Relaxed structures: P63/mmc C(0001) on P6/mmm ScB2(0001)

12 cells of C(0001) on 7 of ScB2(0001), with [01-10] along [5-4-10]; the film is strained by −2.2% and −2.2% in the plane and −0.1% along its normal. The learned potential PET-MAD placed the film on the substrate, for up to three pairs of terminations. DFT then relaxed up to 6 Å on each side of the interface, with the rest of the substrate held and the rest of the film rigid, and the same atoms of each slab alone.

The interface (B56C96Sc28), relaxed in r2SCAN+rVV10:
180
Lattice="-1.5716 8.1665 0 -6.2866 -5.4444 0 0 0 38.4" pbc="T T F"
B -6.287 -3.634 6.835
B -6.29 -1.82 6.836
B -3.146 -1.82 6.836
B -4.716 -0.911 6.835
B -1.572 -0.911 6.835
B -4.718 0.902 6.836
B -1.575 0.902 6.836
B -6.287 1.811 6.835
B -3.144 1.811 6.835
B -6.29 3.624 6.836
B -3.146 3.624 6.836
B -4.716 4.533 6.835
B -1.572 4.533 6.835
B -1.575 6.346 6.836
Sc -4.716 -2.726 8.458
Sc -6.288 -0.004 8.458
Sc -3.145 -0.004 8.458
Sc -4.716 2.719 8.458
Sc -1.573 2.719 8.458
Sc -3.145 5.441 8.458
Sc -1.573 8.163 8.458
B -6.286 -3.632 10.265
B -6.285 -1.818 10.264
B -3.142 -1.818 10.264
B -4.715 -0.91 10.265
B -1.571 -0.91 10.265
B -4.714 0.904 10.264
B -1.57 0.904 10.264
B -6.286 1.812 10.265
B -3.143 1.812 10.265
B -6.285 3.626 10.264
B -3.142 3.626 10.264
B -4.715 4.534 10.265
B -1.571 4.534 10.265
B -1.57 6.348 10.264
Sc -4.715 -2.722 12.018
Sc -6.287 0 12.018
Sc -3.143 0 12.018
Sc 0 0 12.018
Sc -4.715 2.722 12.018
Sc -1.572 2.722 12.018
Sc -3.143 5.444 12.018
B -6.287 -3.63 13.782
B -6.287 -1.815 13.782
B -3.143 -1.815 13.782
B -4.715 -0.907 13.782
B -1.572 -0.907 13.782
B -4.715 0.907 13.782
B -1.572 0.907 13.782
B -6.287 1.815 13.782
B -3.143 1.815 13.782
B -6.287 3.63 13.782
B -3.143 3.63 13.782
B -4.715 4.537 13.782
B -1.572 4.537 13.782
B -1.572 6.352 13.782
Sc -0.001 0 15.525
Sc -4.713 -2.718 15.552
Sc -6.283 -0.007 15.553
Sc -3.148 -0.001 15.553
Sc -4.711 2.723 15.552
Sc -1.576 2.729 15.553
Sc -3.146 5.441 15.552
B -6.287 -3.617 17.308
B -6.29 -1.812 17.316
B -3.144 -1.817 17.316
B -4.717 -0.908 17.33
B -1.584 -0.913 17.309
B -4.714 0.907 17.314
B -1.582 0.912 17.306
B -6.277 1.811 17.308
B -3.145 1.814 17.314
B -6.276 3.637 17.308
B -3.143 3.631 17.329
B -4.716 4.54 17.314
B -1.57 4.536 17.315
B -1.573 6.34 17.308
Sc -6.286 -5.442 18.911
Sc -4.732 -2.728 19.027
Sc -6.283 0.021 19.015
Sc -3.137 0.001 19.019
Sc -4.722 2.723 19.017
Sc -1.579 2.701 19.012
Sc -3.13 5.448 19.021
C -1.333 0.465 20.946
C -5.229 -4.51 20.956
C -1.058 -0.914 20.961
C -7.585 1.353 20.955
C -0.273 1.391 20.951
C -6.525 2.278 20.957
C -4.201 -3.61 21.239
C -5.769 -1.799 21.226
C -3.404 -1.362 21.213
C -7.318 0.012 21.239
C -4.967 0.469 21.213
C -2.625 0.901 21.238
C -5.233 1.841 21.243
C -2.892 2.274 21.203
C -0.54 2.731 21.235
C -4.453 4.106 21.197
C -2.087 4.542 21.215
C -3.657 6.35 21.236
C -4.466 -2.268 21.332
C -6.026 -0.428 21.331
C -3.652 0.001 21.332
C -4.206 2.742 21.327
C -1.833 3.171 21.323
C -3.39 5.009 21.326
C -5.465 -3.207 24.511
C -6.778 -2.753 24.51
C -4.42 -2.298 24.533
C -7.036 -1.392 24.521
C -4.679 -0.938 24.542
C -5.991 -0.483 24.531
C -2.321 -0.484 24.509
C -3.633 -0.03 24.531
C -1.275 0.424 24.484
C -6.25 0.876 24.511
C -7.561 1.33 24.485
C -3.892 1.331 24.522
C -5.205 1.784 24.513
C -1.537 1.783 24.498
C -2.848 2.239 24.51
C -7.822 2.69 24.473
C -5.464 3.145 24.502
C -6.777 3.599 24.487
C -3.109 3.599 24.512
C -4.42 4.056 24.512
C -2.062 4.507 24.51
C -4.68 5.415 24.522
C -2.321 5.868 24.499
C -3.634 6.322 24.51
C -6.391 -4.157 27.847
C -6.653 -2.796 27.848
C -4.295 -2.343 27.848
C -5.605 -1.889 27.847
C -3.247 -1.435 27.847
C -5.867 -0.528 27.848
C -7.177 -0.074 27.847
C -3.509 -0.074 27.848
C -4.819 0.379 27.847
C -1.152 0.379 27.848
C -2.462 0.833 27.847
C -7.438 1.287 27.848
C -5.081 1.74 27.848
C -6.391 2.194 27.847
C -2.723 2.194 27.848
C -4.033 2.648 27.847
C -1.676 3.102 27.847
C -6.653 3.555 27.848
C -4.295 4.009 27.848
C -5.605 4.463 27.847
C -1.938 4.463 27.848
C -3.247 4.916 27.847
C -3.509 6.277 27.848
C -2.462 7.185 27.847
C -5.362 -3.252 31.371
C -6.672 -2.798 31.371
C -4.314 -2.345 31.371
C -6.934 -1.437 31.371
C -4.576 -0.983 31.371
C -5.886 -0.53 31.371
C -2.219 -0.529 31.371
C -3.528 -0.076 31.371
C -1.171 0.378 31.371
C -6.148 0.832 31.371
C -7.458 1.285 31.371
C -3.79 1.285 31.371
C -5.1 1.739 31.371
C -1.433 1.739 31.371
C -2.743 2.192 31.371
C -7.719 2.646 31.371
C -5.362 3.1 31.371
C -6.672 3.554 31.371
C -3.005 3.554 31.371
C -4.314 4.007 31.371
C -1.957 4.461 31.371
C -4.576 5.369 31.371
C -2.219 5.822 31.371
C -3.528 6.276 31.371

The strained slab of P63/mmc C(0001) alone (C96), relaxed in r2SCAN+rVV10:
96
Lattice="-1.5716 8.1665 0 -6.2866 -5.4444 0 0 0 24" pbc="T T F"
C -6.514 -4.175 7.052
C -6.767 -2.813 7.052
C -4.413 -2.359 7.052
C -5.725 -1.902 7.051
C -3.367 -1.449 7.051
C -5.984 -0.542 7.052
C -7.298 -0.093 7.051
C -3.626 -0.089 7.052
C -4.938 0.366 7.052
C -1.271 0.36 7.051
C -2.581 0.818 7.052
C -7.554 1.268 7.052
C -5.202 1.725 7.051
C -6.513 2.182 7.052
C -2.843 2.178 7.051
C -4.156 2.632 7.052
C -1.794 3.084 7.051
C -6.772 3.541 7.051
C -4.413 3.992 7.051
C -5.725 4.446 7.052
C -2.056 4.443 7.051
C -3.366 4.9 7.051
C -3.626 6.26 7.052
C -2.58 7.167 7.051
C -5.336 -4.543 10.397
C -5.598 -3.183 10.399
C -3.24 -2.723 10.398
C -4.553 -2.273 10.399
C -2.193 -1.816 10.399
C -4.812 -0.912 10.397
C -6.123 -0.458 10.398
C -2.456 -0.456 10.398
C -3.768 -0.002 10.397
C -0.098 -0.003 10.397
C -1.409 0.451 10.398
C -6.379 0.904 10.399
C -4.025 1.359 10.398
C -5.336 1.815 10.399
C -1.669 1.812 10.399
C -2.98 2.269 10.399
C -0.621 2.717 10.399
C -5.593 3.175 10.398
C -3.236 3.629 10.397
C -4.547 4.084 10.398
C -0.881 4.076 10.397
C -2.191 4.538 10.396
C -2.453 5.899 10.399
C -1.404 6.804 10.399
C -6.505 -4.138 13.738
C -6.767 -2.777 13.738
C -4.409 -2.324 13.738
C -5.719 -1.87 13.738
C -3.362 -1.416 13.738
C -5.981 -0.509 13.738
C -7.291 -0.055 13.738
C -3.623 -0.055 13.738
C -4.933 0.399 13.738
C -1.266 0.399 13.738
C -2.576 0.852 13.738
C -7.553 1.306 13.738
C -5.195 1.76 13.738
C -6.505 2.214 13.738
C -2.838 2.213 13.738
C -4.147 2.667 13.738
C -1.79 3.121 13.738
C -6.767 3.575 13.738
C -4.409 4.028 13.738
C -5.719 4.482 13.738
C -2.052 4.482 13.738
C -3.362 4.936 13.738
C -3.623 6.297 13.738
C -2.576 7.204 13.738
C -5.476 -3.232 17.261
C -6.786 -2.779 17.262
C -4.428 -2.325 17.262
C -7.048 -1.418 17.261
C -4.69 -0.964 17.261
C -6 -0.51 17.262
C -2.333 -0.51 17.261
C -3.643 -0.057 17.262
C -1.285 0.397 17.262
C -6.262 0.851 17.261
C -7.572 1.304 17.262
C -3.905 1.305 17.261
C -5.214 1.758 17.262
C -1.547 1.758 17.261
C -2.857 2.212 17.262
C -7.834 2.666 17.261
C -5.476 3.119 17.261
C -6.786 3.573 17.262
C -3.119 3.573 17.261
C -4.428 4.027 17.262
C -2.071 4.48 17.262
C -4.69 5.388 17.261
C -2.333 5.842 17.261
C -3.643 6.295 17.262

The interface (B56C96Sc28), relaxed in r2SCAN+rVV10:
180
Lattice="-1.5716 8.1665 0 -6.2866 -5.4444 0 0 0 40.32" pbc="T T F"
Sc -4.721 -2.719 7.149
Sc -6.293 0.003 7.149
Sc -3.149 0.003 7.149
Sc -0.006 0.003 7.149
Sc -4.721 2.726 7.149
Sc -1.578 2.726 7.149
Sc -3.149 5.448 7.149
B -6.29 -3.63 8.857
B -6.289 -1.816 8.859
B -3.146 -1.816 8.859
B -4.719 -0.908 8.857
B -1.576 -0.908 8.857
B -4.718 0.906 8.859
B -1.574 0.906 8.859
B -6.29 1.814 8.857
B -3.147 1.814 8.857
B -6.289 3.628 8.859
B -3.146 3.628 8.859
B -4.719 4.536 8.857
B -1.576 4.536 8.857
B -1.574 6.35 8.859
Sc -4.715 -2.72 10.645
Sc -6.287 0.002 10.645
Sc -3.144 0.002 10.645
Sc 0 0.002 10.645
Sc -4.715 2.724 10.645
Sc -1.572 2.724 10.645
Sc -3.144 5.446 10.645
B -6.287 -3.63 12.399
B -6.287 -1.815 12.399
B -3.143 -1.815 12.399
B -4.715 -0.907 12.399
B -1.572 -0.907 12.399
B -4.715 0.907 12.399
B -1.572 0.907 12.399
B -6.287 1.815 12.399
B -3.143 1.815 12.399
B -6.287 3.63 12.399
B -3.143 3.63 12.399
B -4.715 4.537 12.399
B -1.572 4.537 12.399
B -1.572 6.352 12.399
Sc -4.715 -2.722 14.163
Sc -6.287 0 14.163
Sc -3.143 0 14.163
Sc 0 0 14.163
Sc -4.715 2.722 14.163
Sc -1.572 2.722 14.163
Sc -3.143 5.444 14.163
B -6.288 -3.631 15.898
B -6.285 -1.813 15.898
B -3.142 -1.814 15.898
B -4.717 -0.909 15.898
B -1.573 -0.909 15.898
B -4.713 0.909 15.898
B -1.57 0.909 15.898
B -6.288 1.814 15.898
B -3.145 1.813 15.897
B -6.285 3.631 15.897
B -3.142 3.631 15.898
B -4.717 4.535 15.898
B -1.573 4.536 15.898
B -1.57 6.353 15.898
Sc -4.714 -2.723 17.733
Sc -6.287 0.001 17.732
Sc -3.144 -0.001 17.732
Sc -0.001 0.001 17.732
Sc -4.714 2.722 17.733
Sc -1.571 2.723 17.731
Sc -3.143 5.444 17.729
B -6.288 -3.628 19.299
B -6.285 -1.816 19.305
B -3.141 -1.817 19.302
B -4.716 -0.905 19.305
B -1.573 -0.907 19.303
B -4.714 0.906 19.299
B -1.571 0.906 19.303
B -6.288 1.817 19.304
B -3.144 1.816 19.305
B -6.285 3.628 19.305
B -3.141 3.629 19.302
B -4.715 4.538 19.303
B -1.573 4.539 19.302
B -1.571 6.351 19.303
C -5.936 -5.03 22.582
C -4.888 -4.125 22.577
C -5.151 -2.766 22.582
C -6.463 -2.312 22.581
C -2.794 -2.316 22.582
C -4.105 -1.86 22.581
C -1.75 -1.406 22.583
C -6.72 -0.95 22.583
C -4.361 -0.497 22.581
C -5.675 -0.044 22.582
C -2.007 -0.044 22.587
C -3.318 0.413 22.585
C -0.963 0.867 22.584
C -5.939 1.316 22.578
C -7.251 1.777 22.581
C -3.578 1.773 22.583
C -4.892 2.224 22.58
C -1.223 2.227 22.586
C -2.533 2.681 22.585
C -5.149 3.583 22.579
C -2.79 4.041 22.584
C -4.104 4.491 22.58
C -1.745 4.95 22.582
C -2.007 6.311 22.582
C -6.035 -4.986 25.942
C -6.295 -3.626 25.943
C -3.939 -3.172 25.942
C -5.25 -2.719 25.943
C -2.893 -2.263 25.941
C -5.509 -1.357 25.941
C -6.82 -0.901 25.942
C -3.153 -0.901 25.942
C -4.464 -0.45 25.941
C -0.796 -0.448 25.943
C -2.107 0.005 25.944
C -7.083 0.458 25.941
C -4.724 0.909 25.941
C -6.036 1.365 25.941
C -2.367 1.364 25.942
C -3.678 1.816 25.942
C -1.321 2.271 25.942
C -6.297 2.726 25.941
C -3.937 3.178 25.941
C -5.25 3.633 25.942
C -1.579 3.635 25.943
C -2.892 4.089 25.942
C -3.153 5.45 25.943
C -2.107 6.357 25.942
C -5.901 -5.015 29.292
C -4.853 -4.107 29.292
C -5.115 -2.746 29.292
C -6.425 -2.292 29.292
C -2.757 -2.292 29.292
C -4.067 -1.839 29.292
C -1.71 -1.385 29.292
C -6.687 -0.931 29.292
C -4.329 -0.478 29.292
C -5.639 -0.024 29.292
C -1.972 -0.024 29.292
C -3.282 0.43 29.292
C -0.924 0.883 29.292
C -5.901 1.337 29.292
C -7.211 1.791 29.292
C -3.543 1.791 29.292
C -4.853 2.245 29.292
C -1.186 2.244 29.292
C -2.496 2.698 29.292
C -5.115 3.606 29.292
C -2.757 4.059 29.292
C -4.067 4.513 29.292
C -1.71 4.967 29.292
C -1.972 6.328 29.292
C -5.92 -5.016 32.816
C -6.182 -3.655 32.815
C -3.824 -3.201 32.815
C -5.134 -2.748 32.816
C -2.777 -2.294 32.816
C -5.396 -1.387 32.815
C -6.706 -0.933 32.816
C -3.039 -0.933 32.815
C -4.348 -0.479 32.816
C -0.681 -0.479 32.815
C -1.991 -0.026 32.816
C -6.968 0.428 32.815
C -4.61 0.882 32.815
C -5.92 1.335 32.816
C -2.253 1.335 32.815
C -3.562 1.789 32.816
C -1.205 2.243 32.816
C -6.182 2.697 32.815
C -3.824 3.15 32.815
C -5.134 3.604 32.816
C -1.467 3.604 32.815
C -2.777 4.057 32.816
C -3.039 5.419 32.815
C -1.991 6.326 32.816
